Relaxed structures from a DFT study of Zr(NEtMe)4 adsorbed on hydroxylated hexagonal La2O3(0001), with 10.0 OH per nm²

They can include metastable forms and reference structures, such as a clean host or a free molecule. Learned potentials proposed many of the starting structures, and made any amorphous part.

A slab (C12H44La36N4O60Zr), relaxed in r2SCAN+rVV10 with the first 45 atoms held:
157
Lattice="11.7859 0 0 -5.893 10.2069 0 0 0 36" pbc="T T F"
O 1.963 1.134 5
O 5.891 1.134 5
O 9.82 1.134 5
O -0.001 4.536 5
O 3.927 4.536 5
O 7.856 4.536 5
O -1.966 7.938 5
O 1.963 7.938 5
O 5.891 7.938 5
La -0.001 2.267 5.603
La 3.928 2.267 5.603
La 7.856 2.267 5.603
La -1.965 5.67 5.603
La 1.963 5.67 5.603
La 5.892 5.67 5.603
La -3.93 9.072 5.603
La -0.001 9.072 5.603
La 3.928 9.072 5.603
O 3.926 0 7.106
O 7.855 0 7.106
O 11.784 0 7.106
O 1.962 3.402 7.106
O 5.891 3.402 7.106
O 9.82 3.402 7.106
O -0.002 6.805 7.106
O 3.926 6.805 7.106
O 7.855 6.805 7.106
La 1.96 1.131 8.585
La 5.888 1.131 8.585
La 9.817 1.131 8.585
La -0.005 4.533 8.585
La 3.924 4.533 8.585
La 7.853 4.533 8.585
La -1.969 7.936 8.585
La 1.96 7.936 8.585
La 5.888 7.936 8.585
O -0.004 2.265 9.241
O 3.924 2.265 9.241
O 7.853 2.265 9.241
O -1.968 5.668 9.241
O 1.96 5.668 9.241
O 5.889 5.668 9.241
O -3.933 9.07 9.241
O -0.004 9.07 9.241
O 3.924 9.07 9.241
O 5.878 1.038 10.996
O 1.895 1.167 11.009
O 9.885 1.197 11.007
O 5.888 7.958 10.954
O 3.96 4.565 11.111
O 7.798 4.583 11.121
O -1.9 7.855 11.143
O 1.931 7.897 11.148
O 0.001 4.551 11.209
La 3.909 2.21 11.665
La 7.846 2.205 11.69
La 5.867 5.794 11.717
La -3.959 9.081 11.676
La 0.007 9.076 11.689
La 3.976 9.137 11.72
La -0.017 2.243 11.779
La -2.025 5.605 11.776
La 2.028 5.629 11.796
O -5.733 10.103 13.121
O 5.818 2.712 13.236
O 4.065 7.281 13.214
O 3.644 0.016 13.341
O 8.121 0.247 13.346
O 2.479 3.11 13.314
O 9.28 3.212 13.292
O -4.009 7.135 13.274
H 5.865 3.603 13.666
O 0.052 8.589 14.062
O 5.829 5.172 14.165
O 1.721 5.734 14.204
O -1.587 5.846 14.284
La 1.807 1.155 14.57
La 8.065 4.71 14.743
La -2.132 8.049 14.747
La 5.852 0.726 14.816
O -0.036 2.47 14.77
La 5.889 7.712 14.755
La 2.215 7.984 14.827
La 9.597 1.451 14.903
La 3.687 4.513 14.864
La -0.002 4.692 15.569
O 7.164 2.595 15.696
O 4.516 9.5 15.675
O 3.859 2.12 15.794
O -4.113 9.341 15.836
O 3.999 6.702 15.971
O 7.845 6.637 16.232
O 1.843 10.078 16.212
O 9.628 3.604 16.296
H 4.128 9.322 16.54
O -1.098 9.437 16.513
H 7.444 2.459 16.607
H 4.005 2.042 16.743
H -4.115 8.892 16.686
O 2.223 4.336 16.93
H 3.904 6.503 16.948
O 1.063 6.9 16.873
H 0.464 7.63 17.085
H -1.741 9.773 17.144
H 1.481 9.952 17.095
H 5.536 5.245 17.184
H 7.872 6.492 17.183
H 2.209 3.432 17.261
H 9.566 3.632 17.256
H 0.201 2.217 17.393
H 4.495 3.994 17.863
C 5.03 4.917 18.117
H -1.171 6.696 18.122
N -0.254 4.798 18.318
H 5.487 7.47 18.32
H -2.309 5.359 18.357
C 0.256 2.347 18.481
N 4.052 5.915 18.535
C -1.31 5.744 18.646
H 0.061 8.552 18.554
H 6.776 3.786 18.678
Zr 1.847 5.757 18.672
H 1.299 2.47 18.785
H -1.651 3.272 18.773
H -0.103 1.421 18.938
C -0.582 3.527 18.949
C 4.717 7.11 19.034
H 2.172 10.02 18.963
H 6.472 0.587 19.137
C 6.144 4.573 19.104
H 3.991 7.914 19.163
H 6.788 5.432 19.304
C 0.564 8.657 19.518
C 1.247 10.031 19.55
H -1.382 5.979 19.722
H 3.604 3.454 19.794
N 1.439 7.527 19.756
H -0.521 3.584 20.043
H 5.224 6.963 19.997
H 5.756 4.22 20.059
H -0.245 8.668 20.272
N 1.959 4.566 20.412
H 7.4 0.133 20.562
C 2.989 3.587 20.69
H 2.529 2.601 20.895
C 2.076 7.67 21.06
H 2.76 8.529 21.099
H 0.184 5.313 21.243
H 2.661 6.782 21.297
C 1.027 4.674 21.515
H 4.357 4.92 21.715
H 0.628 3.693 21.822
C 3.903 3.937 21.866
H 1.329 7.815 21.857
H 4.701 3.198 21.972
H 1.482 5.12 22.411
H 3.351 3.959 22.807

A slab (C12H44La36N4O60Zr), relaxed in r2SCAN+rVV10 with the first 45 atoms held:
157
Lattice="11.7859 0 0 -5.893 10.2069 0 0 0 36" pbc="T T F"
O 1.963 1.134 5
O 5.891 1.134 5
O 9.82 1.134 5
O -0.001 4.536 5
O 3.927 4.536 5
O 7.856 4.536 5
O -1.966 7.938 5
O 1.963 7.938 5
O 5.891 7.938 5
La -0.001 2.267 5.603
La 3.928 2.267 5.603
La 7.856 2.267 5.603
La -1.965 5.67 5.603
La 1.963 5.67 5.603
La 5.892 5.67 5.603
La -3.93 9.072 5.603
La -0.001 9.072 5.603
La 3.928 9.072 5.603
O 3.926 0 7.106
O 7.855 0 7.106
O 11.784 0 7.106
O 1.962 3.402 7.106
O 5.891 3.402 7.106
O 9.82 3.402 7.106
O -0.002 6.805 7.106
O 3.926 6.805 7.106
O 7.855 6.805 7.106
La 1.96 1.131 8.585
La 5.888 1.131 8.585
La 9.817 1.131 8.585
La -0.005 4.533 8.585
La 3.924 4.533 8.585
La 7.853 4.533 8.585
La -1.969 7.936 8.585
La 1.96 7.936 8.585
La 5.888 7.936 8.585
O -0.004 2.265 9.241
O 3.924 2.265 9.241
O 7.853 2.265 9.241
O -1.968 5.668 9.241
O 1.96 5.668 9.241
O 5.889 5.668 9.241
O -3.933 9.07 9.241
O -0.004 9.07 9.241
O 3.924 9.07 9.241
O 5.888 1.047 11.013
O 1.889 1.167 11.031
O 5.882 7.936 10.96
O 9.884 1.174 11.052
O 3.981 4.574 11.101
O 7.784 4.568 11.079
O -1.919 7.88 11.136
O 1.937 7.905 11.133
O -0.007 4.562 11.249
La 3.911 2.214 11.671
La 7.855 2.222 11.684
La 2.044 5.641 11.749
La 5.89 5.784 11.737
La -3.973 9.088 11.741
La -0.003 9.072 11.664
La 0.002 2.249 11.793
La -2.068 5.625 11.756
La 3.986 9.103 11.752
O 5.859 2.785 13.207
O 5.971 9.888 13.222
O 2.494 3.201 13.306
O -4.048 7.187 13.3
O 4.06 7.234 13.306
O 3.633 0.17 13.373
O 8.13 0.244 13.446
O 9.173 3.246 13.356
H 5.891 3.66 13.675
O 0.033 8.7 14.012
O -1.686 5.827 14.129
O 1.726 5.829 14.133
O -0.057 2.384 14.331
O 5.883 5.182 14.251
La 5.912 0.808 14.747
La 1.968 1.324 14.702
La 5.886 7.819 14.736
La 9.699 1.409 14.833
La 3.694 4.611 14.831
La 8.071 4.663 14.876
La -2.035 8.002 14.862
La 2.083 7.991 14.93
La 0.009 4.652 15.192
O 4.191 2.303 15.664
O 4.148 9.351 15.713
O 7.506 2.365 15.78
O -4.166 9.433 15.874
O 3.884 6.559 16.259
O -3.864 6.706 16.282
O 0.047 6.91 16.268
O 1.864 3.55 16.387
O -1.874 3.671 16.402
O -1.294 9.715 16.451
H 4.111 2.263 16.622
H -4.088 8.842 16.631
H 4.036 9.263 16.681
O 1.377 9.699 16.719
H 7.468 2.198 16.752
H -2.092 10.081 16.841
H 0.451 9.409 16.86
H 0.057 7.323 17.141
H 7.928 6.597 17.238
H 3.829 6.674 17.211
H 2.009 3.485 17.334
H 9.643 3.591 17.32
H 11.25 0.68 17.432
H 9.698 1.486 17.728
H 7.629 4.365 17.874
H 5.648 7.711 17.962
C 10.457 0.837 18.184
H 5.286 2.698 18.201
H 5.291 0.939 18.252
H -5.136 9.136 18.289
H 1.415 6.299 18.539
N 3.954 9.812 18.646
C 5.708 1.831 18.737
N 7.157 1.803 18.687
C 6.01 8.38 18.749
H -1.81 9.31 18.829
C 7.381 4.287 18.936
H -0.992 6.966 18.943
H 2.656 7.499 18.861
Zr 1.854 9.949 18.922
H 10.912 1.419 19.004
H 6.32 4.523 19.047
C 1.675 7.137 19.207
N 0.696 8.204 19.17
H 6.624 7.793 19.438
H 8.81 2.784 19.486
C 7.72 2.893 19.468
H 7.948 5.05 19.477
C 4.851 9.039 19.492
C -0.59 7.731 19.634
H 5.32 1.875 19.77
C -1.61 8.842 19.793
H 4.268 8.274 20.014
H 1.824 6.732 20.223
H -2.548 8.448 20.189
H 5.269 9.684 20.28
H 7.39 2.833 20.519
H -1.248 9.607 20.484
H -0.473 7.206 20.601
H 9.63 1.148 20.831
N 2.079 10.069 21.024
C 8.993 0.715 21.605
H 0.72 8.62 21.612
C 1.331 9.399 22.069
H 5.629 0.651 22.242
H 8.587 1.554 22.186
H 9.647 0.144 22.285
H 2.028 8.891 22.76
C 6.318 0.109 22.895
H 6.891 0.845 23.461
H -0.163 9.736 23.61

A slab (C12H44La36N4O60Zr), relaxed in r2SCAN+rVV10 with the first 45 atoms held:
157
Lattice="11.7859 0 0 -5.893 10.2069 0 0 0 36" pbc="T T F"
O 1.963 1.134 5
O 5.891 1.134 5
O 9.82 1.134 5
O -0.001 4.536 5
O 3.927 4.536 5
O 7.856 4.536 5
O -1.966 7.938 5
O 1.963 7.938 5
O 5.891 7.938 5
La -0.001 2.267 5.603
La 3.928 2.267 5.603
La 7.856 2.267 5.603
La -1.965 5.67 5.603
La 1.963 5.67 5.603
La 5.892 5.67 5.603
La -3.93 9.072 5.603
La -0.001 9.072 5.603
La 3.928 9.072 5.603
O 3.926 0 7.106
O 7.855 0 7.106
O 11.784 0 7.106
O 1.962 3.402 7.106
O 5.891 3.402 7.106
O 9.82 3.402 7.106
O -0.002 6.805 7.106
O 3.926 6.805 7.106
O 7.855 6.805 7.106
La 1.96 1.131 8.585
La 5.888 1.131 8.585
La 9.817 1.131 8.585
La -0.005 4.533 8.585
La 3.924 4.533 8.585
La 7.853 4.533 8.585
La -1.969 7.936 8.585
La 1.96 7.936 8.585
La 5.888 7.936 8.585
O -0.004 2.265 9.241
O 3.924 2.265 9.241
O 7.853 2.265 9.241
O -1.968 5.668 9.241
O 1.96 5.668 9.241
O 5.889 5.668 9.241
O -3.933 9.07 9.241
O -0.004 9.07 9.241
O 3.924 9.07 9.241
O 5.901 1.048 11.012
O 1.892 1.183 11.032
O 9.879 1.173 11.04
O 5.892 7.933 10.96
O 4.004 4.574 11.088
O 7.804 4.57 11.098
O -1.947 7.898 11.142
O 1.903 7.882 11.132
O -0.017 4.551 11.264
La 3.923 2.218 11.681
La 7.868 2.221 11.682
La 2.047 5.622 11.731
La 5.896 5.785 11.736
La -4.004 9.123 11.748
La -0.013 9.073 11.66
La 3.966 9.09 11.736
La 0.004 2.226 11.821
La -2.055 5.635 11.762
O 5.912 2.772 13.209
O 5.752 9.928 13.174
O 2.566 3.251 13.322
O 4.038 7.143 13.293
O -4.042 7.331 13.338
O 8.129 0.136 13.423
O 3.647 0.257 13.393
O 9.247 3.188 13.368
H 5.922 3.644 13.681
O -0.052 8.688 14.015
O 1.651 5.868 14.092
O 5.965 5.194 14.238
O -1.752 5.808 14.157
O 0.08 2.374 14.383
La 5.899 0.787 14.75
La 9.85 1.298 14.731
La 3.727 4.729 14.769
La 5.87 7.807 14.773
La 2.056 8.011 14.834
La 2.173 1.437 14.88
La 8.101 4.562 14.943
La -2.13 8.001 14.859
La 0.007 4.645 15.17
O 4.435 2.551 15.693
O 4.052 9.307 15.746
O 7.651 2.185 15.775
O -4.478 9.515 15.791
O 7.881 6.684 16.231
O 3.835 6.577 16.269
O -0.037 6.981 16.278
O -1.799 10.008 16.307
O 1.938 3.638 16.381
O -1.835 3.719 16.452
H 4.329 2.417 16.64
H -3.935 9.389 16.577
H 7.398 2.041 16.706
H 0.437 8.867 16.725
H 3.932 9.227 16.711
O 1.109 9.575 16.706
H 3.757 6.761 17.207
H 7.853 6.764 17.189
H 0.051 7.096 17.233
H -1.439 10.129 17.188
H 2.182 3.699 17.308
H 6.337 3.949 17.338
H -2.022 3.52 17.371
H 10.96 0.805 17.465
H 9.298 1.422 17.527
C 10.079 0.932 18.121
H 6.277 9.147 18.103
H 5.372 7.646 18.289
C 6.384 4.08 18.424
H -1.994 8.422 18.425
H 4.541 1.845 18.519
H 1.669 6.189 18.525
H 6.858 5.039 18.647
N 6.676 1.613 18.699
N 3.693 9.891 18.664
H 8.208 3.009 18.827
H 5.354 4.135 18.785
C 5.772 8.509 18.831
H 10.381 1.647 18.907
H 2.699 7.559 18.925
Zr 1.583 9.842 18.889
H -0.694 6.332 18.965
H 5.083 0.299 19.134
C 5.323 1.379 19.144
C 7.146 2.929 19.087
N 0.631 7.95 19.127
C 1.766 7.049 19.211
C -1.837 8.074 19.451
H 6.519 8.143 19.542
C -0.565 7.256 19.561
C 4.661 9.268 19.556
H -2.697 7.464 19.735
H -1.816 8.939 20.117
H 5.154 1.707 20.183
H 7.086 3.064 20.181
H 1.923 6.652 20.229
H 4.133 8.592 20.235
H 5.12 10.039 20.197
H -0.453 6.904 20.603
H 8.881 1.406 20.732
N 1.719 9.952 20.989
C 8.39 0.843 21.532
H 0.829 8.189 21.611
C 1.164 9.133 22.045
H 7.792 1.566 22.105
H -0.826 9.989 22.1
H 9.183 0.478 22.205
H 1.951 8.884 22.778
C -0.01 9.769 22.793
H 6.172 0.496 23.279
H -0.389 9.097 23.567

The free adsorbate (C12H32N4Zr), relaxed in r2SCAN+rVV10:
49
C12H32N4Zr
Zr -0.249 0.15 -0.001
C 2.177 -2.089 2.354
C 0.923 -2.268 1.502
N -0.011 -1.16 1.569
C -0.712 -1.064 2.831
H 2.706 -1.182 2.055
H 1.933 -2.009 3.414
H 2.853 -2.939 2.233
H 0.413 -3.202 1.792
H 1.228 -2.404 0.456
H -1.439 -0.248 2.799
H -1.263 -1.991 3.053
H -0.045 -0.871 3.683
C 3.379 -1.26 -1.471
C 2.039 -0.64 -1.864
N 1.568 0.4 -0.965
C 2.39 1.591 -0.984
H 3.336 -1.658 -0.455
H 4.184 -0.525 -1.511
H 3.64 -2.073 -2.152
H 2.117 -0.245 -2.892
H 1.279 -1.433 -1.904
H 3.395 1.426 -0.571
H 1.923 2.382 -0.393
H 2.518 1.977 -2.008
C -2.268 -2.812 -0.444
C -2.378 -1.815 -1.582
N -1.592 -0.625 -1.355
C -1.687 0.311 -2.46
H -2.889 -3.687 -0.643
H -2.592 -2.365 0.498
H -1.237 -3.145 -0.313
H -2.065 -2.297 -2.524
H -3.436 -1.54 -1.728
H -1.061 1.199 -2.279
H -2.714 0.674 -2.609
H -1.345 -0.128 -3.41
C -1.765 4.091 -0.298
C -2.1 2.761 0.373
N -0.943 1.951 0.693
C -0.113 2.484 1.756
H -2.677 4.635 -0.551
H -1.199 3.922 -1.217
H -1.168 4.731 0.353
H -2.748 2.179 -0.29
H -2.685 2.956 1.287
H -0.687 2.65 2.679
H 0.378 3.431 1.492
H 0.689 1.774 2.004
